Relaxed surfaces of MnCoB2 (Amm2)

Miller indices refer to the conventional cell with roughly a = 3.0 Å, b = 2.9 Å, c = 7.5 Å. A slab's termination, or an adsorbate's site, needn't be the most stable one. Unless it was free, the lattice is the bulk crystal's, which may come from another functional.

A (111) slab (10 B, 5 Co and 5 Mn atoms, net moment 12.6 μB), relaxed in RPBE with the first 10 atoms held:
20
Lattice="3.9976 0 0 -1.1001 4.0717 0 0 0 23.1246" pbc="T T F"
B -0.072 3.235 5.92
Co 0.944 1.278 6.22
B 2.958 1.858 6.426
Mn 1.902 3.728 6.454
B -0.103 1.064 7.913
Co -0.115 3.226 8.036
Mn 1.929 1.601 8.502
B 1.88 3.773 8.649
B 2.845 2.929 9.947
Co -0.127 1.021 10.087
Mn 0.829 3.455 10.541
B 1.885 1.557 10.672
B 2.85 0.717 11.978
Co 2.773 2.865 12.147
Mn 0.833 1.269 12.512
B 0.788 3.426 12.716
Co 2.761 0.742 14.097
B 1.683 2.602 14.104
Mn -0.298 3.185 14.631
B 0.734 1.241 14.666

A (111) slab with O added as an adsorbate (30 B, 15 Co, 15 Mn and 1 O atoms, net moment 37.7 μB), relaxed in RPBE with the first 30 atoms held:
61
Lattice="-5.0977 4.0717 0 -6.8952 -4.0717 0 0 0 23.1246" pbc="T T F"
B -6.164 -2.828 5.963
Mn -7.197 -0.887 6.002
Mn -3.2 -0.887 6.002
B -7.264 1.243 5.963
B -3.267 1.243 5.963
Mn -4.3 3.185 6.002
B -9.212 -1.469 6.528
B -5.214 -1.469 6.528
Co -9.237 0.741 6.527
Co -5.239 0.741 6.527
Co -1.241 0.741 6.527
B -6.314 2.603 6.528
B -10.108 -0.64 7.915
B -6.11 -0.64 7.915
B -2.113 -0.64 7.915
Mn -6.065 -2.794 8.114
Mn -7.165 1.278 8.114
Mn -3.167 1.278 8.114
Co -8.123 -1.188 8.509
Co -4.125 -1.188 8.509
Co -5.225 2.884 8.509
B -9.148 0.72 8.649
B -5.151 0.72 8.649
B -1.153 0.72 8.649
B -5.015 -2.508 9.947
B -6.115 1.564 9.947
B -2.117 1.564 9.947
Mn -10.063 -0.607 10.094
Mn -6.066 -0.607 10.094
Mn -2.068 -0.607 10.094
Co -7.023 -3.047 10.555
Co -8.127 1.03 10.566
Co -4.128 1.031 10.562
B -8.044 -1.13 10.675
B -4.055 -1.131 10.659
B -5.147 2.933 10.661
B -9.01 -0.301 11.991
B -5.031 -0.302 11.965
B -1.008 -0.309 11.957
Mn -4.963 -2.463 12.124
Mn -6.07 1.6 12.14
Mn -2.067 1.598 12.116
Co -7.029 -0.847 12.635
Co -3.006 -0.847 12.562
Co -4.095 3.229 12.596
B -6.983 -3.016 12.692
B -8.093 1.053 12.738
B -4.102 1.067 12.704
B -7.941 -2.265 14.078
B -3.973 -2.15 14.134
Mn -5 -0.323 14.138
Mn -1.003 -0.347 14.145
B -5.035 1.867 14.179
Mn -8.998 -0.326 14.278
Co -5.956 -2.801 14.413
Co -3.057 1.281 14.392
Co -7.077 1.392 14.449
B -2.99 -0.798 14.697
B -4.091 3.24 14.714
B -6.939 -1.003 14.935
O -7.619 -0.133 15.747
